Relaxed surfaces of Cr2Mo3O12 (Pbcn)

Miller indices refer to the conventional cell with roughly a = 12.4 Å, b = 8.5 Å, c = 8.4 Å. A slab's termination, or an adsorbate's site, needn't be the most stable one. Unless it was free, the lattice is the bulk crystal's, which may come from another functional.

A (100) slab with OH added as an adsorbate (8 Cr, 1 H, 12 Mo and 49 O atoms, net moment 1 μB), relaxed in r2SCAN with the first 34 atoms held:
70
Lattice="8.4483 0 0 0 8.5558 0 0 0 27.0687" pbc="T T F"
O 0.776 0.875 5.58
O 4.999 7.685 5.583
O 7.311 2.437 6.935
O 3.087 6.125 6.94
Mo 0.075 1.192 7.079
Mo 4.299 7.369 7.083
O 3.488 0.25 7.774
O 7.711 8.311 7.769
O 3.045 3.865 7.896
O 7.271 4.699 7.893
O 1.353 1.852 8.27
Cr 3.296 2.042 8.283
O 5.159 2.283 8.326
O 0.935 6.281 8.333
Cr 7.52 6.52 8.286
O 5.577 6.71 8.274
Mo 6.482 3.375 8.823
Mo 2.256 5.186 8.829
O 7.613 2.427 9.826
O 3.389 6.13 9.833
O 1.374 4.107 9.925
O 5.602 4.452 9.922
O 3.049 1.904 10.187
Cr 1.049 2.198 10.203
Cr 5.273 6.36 10.207
O 7.273 6.655 10.191
O 0.844 0.27 10.443
O 5.067 8.288 10.45
Mo 4.077 0.863 11.383
Mo 8.304 7.699 11.383
O 0.864 2.409 12.121
O 5.09 6.144 12.124
O 3.065 4.233 12.202
O 7.284 4.314 12.201
O 7.292 0.039 12.374
O 5.095 1.876 12.437
O 0.876 6.683 12.429
O 3.064 8.52 12.372
Mo 8.291 3.41 13.196
Mo 4.081 5.134 13.182
O 5.069 4.012 14.129
O 0.857 4.551 14.109
Cr 5.323 2.091 14.347
Cr 1.053 6.465 14.336
O 7.263 2.394 14.381
O 3.06 6.21 14.359
O 5.608 0.163 14.595
O 1.371 8.397 14.609
O 3.4 1.842 14.718
O 7.61 6.675 14.708
Mo 2.228 0.941 15.691
Mo 6.498 7.662 15.69
O 0.855 2.099 16.079
O 5.617 2.381 16.315
O 1.373 6.163 16.275
Cr 3.31 6.361 16.252
O 5.167 6.622 16.287
Cr 7.563 2.278 16.546
O 7.361 0.391 16.569
O 7.649 4.148 16.571
O 3.032 8.192 16.624
O 3.53 4.538 16.651
Mo 4.257 3.102 17.408
Mo 0.069 5.465 17.419
O 2.972 1.914 17.533
O 7.349 6.732 17.66
O 7.588 2.263 18.29
H 7.51 1.359 18.637
O 4.833 3.464 18.943
O 0.772 5.005 18.88

A (100) slab (8 Cr, 12 Mo and 48 O atoms), relaxed in HSE06+D4 with the first 34 atoms held:
68
Lattice="8.4483 0 0 0 8.5558 0 0 0 27.0687" pbc="T T F"
O 0.776 0.875 5.58
O 4.999 7.685 5.583
O 7.311 2.437 6.935
O 3.087 6.125 6.94
Mo 0.075 1.192 7.079
Mo 4.299 7.369 7.083
O 3.488 0.25 7.774
O 7.711 8.311 7.769
O 3.045 3.865 7.896
O 7.271 4.699 7.893
O 1.353 1.852 8.27
Cr 3.296 2.042 8.283
O 5.159 2.283 8.326
O 0.935 6.281 8.333
Cr 7.52 6.52 8.286
O 5.577 6.71 8.274
Mo 6.482 3.375 8.823
Mo 2.256 5.186 8.829
O 7.613 2.427 9.826
O 3.389 6.13 9.833
O 1.374 4.107 9.925
O 5.602 4.452 9.922
O 3.049 1.904 10.187
Cr 1.049 2.198 10.203
Cr 5.273 6.36 10.207
O 7.273 6.655 10.191
O 0.844 0.27 10.443
O 5.067 8.288 10.45
Mo 4.077 0.863 11.383
Mo 8.304 7.699 11.383
O 0.864 2.409 12.121
O 5.09 6.144 12.124
O 3.065 4.233 12.202
O 7.284 4.314 12.201
O 7.302 0.039 12.354
O 5.08 1.861 12.432
O 0.856 6.698 12.43
O 3.073 8.526 12.355
Mo 8.302 3.419 13.162
Mo 4.079 5.133 13.163
O 5.053 4.012 14.094
O 0.827 4.541 14.089
Cr 5.284 2.087 14.349
Cr 1.059 6.465 14.348
O 7.28 2.398 14.366
O 3.057 6.154 14.365
O 5.612 0.17 14.59
O 1.386 8.383 14.59
O 3.393 1.828 14.711
O 7.617 6.723 14.71
Mo 2.254 0.887 15.679
Mo 6.48 7.667 15.679
O 0.948 1.948 16.211
O 5.172 6.611 16.217
Cr 7.535 2.228 16.275
O 5.597 2.449 16.279
O 1.373 6.101 16.277
Cr 3.311 6.327 16.275
O 7.255 0.393 16.628
O 3.025 8.16 16.631
O 7.783 3.993 16.841
O 3.564 4.562 16.84
Mo 4.339 3.101 17.49
Mo 0.116 5.452 17.488
O 3.125 1.884 17.589
O 7.353 6.671 17.591
O 5.039 3.358 18.985
O 0.819 5.194 18.983

A (100) slab with OH added as an adsorbate (8 Cr, 1 H, 12 Mo and 49 O atoms, net moment 1 μB), relaxed in HSE06+D4 with the first 34 atoms held:
70
Lattice="8.4483 0 0 0 8.5558 0 0 0 27.0687" pbc="T T F"
O 0.776 0.875 5.58
O 4.999 7.685 5.583
O 7.311 2.437 6.935
O 3.087 6.125 6.94
Mo 0.075 1.192 7.079
Mo 4.299 7.369 7.083
O 3.488 0.25 7.774
O 7.711 8.311 7.769
O 3.045 3.865 7.896
O 7.271 4.699 7.893
O 1.353 1.852 8.27
Cr 3.296 2.042 8.283
O 5.159 2.283 8.326
O 0.935 6.281 8.333
Cr 7.52 6.52 8.286
O 5.577 6.71 8.274
Mo 6.482 3.375 8.823
Mo 2.256 5.186 8.829
O 7.613 2.427 9.826
O 3.389 6.13 9.833
O 1.374 4.107 9.925
O 5.602 4.452 9.922
O 3.049 1.904 10.187
Cr 1.049 2.198 10.203
Cr 5.273 6.36 10.207
O 7.273 6.655 10.191
O 0.844 0.27 10.443
O 5.067 8.288 10.45
Mo 4.077 0.863 11.383
Mo 8.304 7.699 11.383
O 0.864 2.409 12.121
O 5.09 6.144 12.124
O 3.065 4.233 12.202
O 7.284 4.314 12.201
O 7.306 0.037 12.359
O 5.086 1.877 12.414
O 0.861 6.687 12.416
O 3.08 8.525 12.361
Mo 8.288 3.408 13.173
Mo 4.082 5.13 13.159
O 5.052 4.016 14.103
O 0.84 4.534 14.086
Cr 5.332 2.099 14.322
Cr 1.058 6.439 14.326
O 7.263 2.408 14.354
O 3.069 6.173 14.356
O 5.602 0.157 14.499
O 1.376 8.386 14.549
O 3.396 1.812 14.665
O 7.605 6.679 14.675
Mo 2.22 0.922 15.611
Mo 6.48 7.684 15.589
O 0.855 2.036 16.033
O 5.638 2.398 16.3
O 1.394 6.129 16.264
Cr 3.324 6.38 16.255
O 5.187 6.695 16.272
O 7.328 0.351 16.515
Cr 7.573 2.243 16.526
O 7.722 4.095 16.629
O 2.998 8.219 16.58
O 3.639 4.6 16.755
Mo 4.308 3.114 17.438
O 3.015 1.962 17.463
Mo 0.13 5.427 17.455
O 7.425 6.668 17.702
O 7.629 2.161 18.246
H 7.536 1.258 18.58
O 0.868 5.001 18.895
O 4.869 3.361 18.986
